Relaxed surfaces of Nd3SbSe2 (Immm)

Miller indices refer to the conventional cell with roughly a = 4.3 Å, b = 6.1 Å, c = 13.0 Å. A slab's termination, or an adsorbate's site, needn't be the most stable one. Unless it was free, the lattice is the bulk crystal's, which may come from another functional.

A (010) slab with H added as an adsorbate (HNd18Sb6Se12), relaxed in r2SCAN with the first 24 atoms held:
37
Lattice="8.669 0 0 0 12.9446 0 0 0 21.6601" pbc="T T F"
Sb 2.167 6.472 6.285
Sb 6.502 6.472 6.285
Se 2.167 2.106 6.424
Se 6.502 2.106 6.424
Se 2.167 10.838 6.424
Se 6.502 10.838 6.424
Nd 0 0 6.639
Nd 4.334 0 6.639
Nd 0 4.256 6.724
Nd 4.334 4.256 6.724
Nd 0 8.688 6.724
Nd 4.334 8.688 6.724
Sb 0 0 9.58
Sb 4.334 0 9.58
Nd 2.167 2.255 9.58
Nd 6.502 2.255 9.58
Se 0 4.359 9.58
Se 4.334 4.359 9.58
Nd 2.167 6.472 9.58
Nd 6.502 6.472 9.58
Se 0 8.585 9.58
Se 4.334 8.585 9.58
Nd 2.167 10.69 9.58
Nd 6.502 10.69 9.58
Nd 4.334 4.353 12.43
Nd 0 8.726 12.437
Nd 4.334 8.67 12.437
Nd 4.334 12.894 12.506
Nd 0 0.295 12.638
Se 2.384 2.134 12.562
Se 6.285 2.134 12.562
Nd 0 4.059 12.575
Se 2.133 10.872 12.729
Se 6.536 10.872 12.729
Sb 2.119 6.479 12.875
Sb 6.55 6.479 12.875
H 0 2.166 13.9

A (010) slab with H added as an adsorbate (HNd18Sb6Se12), relaxed in r2SCAN with the first 24 atoms held:
37
Lattice="8.669 0 0 0 12.9446 0 0 0 21.6601" pbc="T T F"
Sb 2.167 6.472 6.285
Sb 6.502 6.472 6.285
Se 2.167 2.106 6.424
Se 6.502 2.106 6.424
Se 2.167 10.838 6.424
Se 6.502 10.838 6.424
Nd 0 0 6.639
Nd 4.334 0 6.639
Nd 0 4.256 6.724
Nd 4.334 4.256 6.724
Nd 0 8.688 6.724
Nd 4.334 8.688 6.724
Sb 0 0 9.58
Sb 4.334 0 9.58
Nd 2.167 2.255 9.58
Nd 6.502 2.255 9.58
Se 0 4.359 9.58
Se 4.334 4.359 9.58
Nd 2.167 6.472 9.58
Nd 6.502 6.472 9.58
Se 0 8.585 9.58
Se 4.334 8.585 9.58
Nd 2.167 10.69 9.58
Nd 6.502 10.69 9.58
Nd 4.333 4.227 12.435
Nd -0.001 4.252 12.446
Nd 4.331 0.021 12.522
Nd 4.335 8.673 12.452
Nd 8.667 12.917 12.542
Se 2.153 2.1 12.722
Se 6.513 2.1 12.722
Se 2.206 10.852 12.653
Se 6.459 10.854 12.656
Nd 8.668 8.723 12.793
Sb 2.183 6.443 12.851
Sb 6.484 6.442 12.851
H 8.667 9.374 14.774

A (010) slab with NH2 added as an adsorbate (H2NNd18Sb6Se12), relaxed in r2SCAN with the first 24 atoms held:
39
Lattice="8.669 0 0 0 12.9446 0 0 0 21.6601" pbc="T T F"
Sb 2.167 6.472 6.285
Sb 6.502 6.472 6.285
Se 2.167 2.106 6.424
Se 6.502 2.106 6.424
Se 2.167 10.838 6.424
Se 6.502 10.838 6.424
Nd 0 0 6.639
Nd 4.334 0 6.639
Nd 0 4.256 6.724
Nd 4.334 4.256 6.724
Nd 0 8.688 6.724
Nd 4.334 8.688 6.724
Sb 0 0 9.58
Sb 4.334 0 9.58
Nd 2.167 2.255 9.58
Nd 6.502 2.255 9.58
Se 0 4.359 9.58
Se 4.334 4.359 9.58
Nd 2.167 6.472 9.58
Nd 6.502 6.472 9.58
Se 0 8.585 9.58
Se 4.334 8.585 9.58
Nd 2.167 10.69 9.58
Nd 6.502 10.69 9.58
Nd 4.334 4.357 12.423
Nd 0 8.717 12.438
Nd 4.334 8.667 12.437
Se 2.396 2.12 12.546
Se 6.273 2.12 12.546
Nd 4.334 12.86 12.5
Nd 0 4.061 12.636
Nd 0 0.261 12.685
Se 2.128 10.862 12.741
Se 6.541 10.862 12.741
Sb 2.121 6.474 12.883
Sb 6.548 6.474 12.883
N 0 2.17 14.329
H 0.816 2.197 14.936
H 7.852 2.197 14.936

A (010) slab with NH2 added as an adsorbate (H2NNd18Sb6Se12), relaxed in r2SCAN with the first 24 atoms held:
39
Lattice="8.669 0 0 0 12.9446 0 0 0 21.6601" pbc="T T F"
Sb 2.167 6.472 6.285
Sb 6.502 6.472 6.285
Se 2.167 2.106 6.424
Se 6.502 2.106 6.424
Se 2.167 10.838 6.424
Se 6.502 10.838 6.424
Nd 0 0 6.639
Nd 4.334 0 6.639
Nd 0 4.256 6.724
Nd 4.334 4.256 6.724
Nd 0 8.688 6.724
Nd 4.334 8.688 6.724
Sb 0 0 9.58
Sb 4.334 0 9.58
Nd 2.167 2.255 9.58
Nd 6.502 2.255 9.58
Se 0 4.359 9.58
Se 4.334 4.359 9.58
Nd 2.167 6.472 9.58
Nd 6.502 6.472 9.58
Se 0 8.585 9.58
Se 4.334 8.585 9.58
Nd 2.167 10.69 9.58
Nd 6.502 10.69 9.58
Nd 4.335 4.275 12.436
Nd 0.003 8.694 12.443
Nd 4.336 8.726 12.432
Nd 8.664 0.013 12.533
Nd 4.334 12.916 12.518
Se 2.203 2.092 12.681
Se 6.459 2.091 12.655
Se 2.154 10.843 12.728
Se 6.514 10.844 12.73
Sb 2.192 6.509 12.832
Sb 6.483 6.503 12.853
Nd 0.003 4.215 12.993
N 0.06 3.807 15.186
H 0.857 3.496 15.729
H 7.997 4.04 15.848
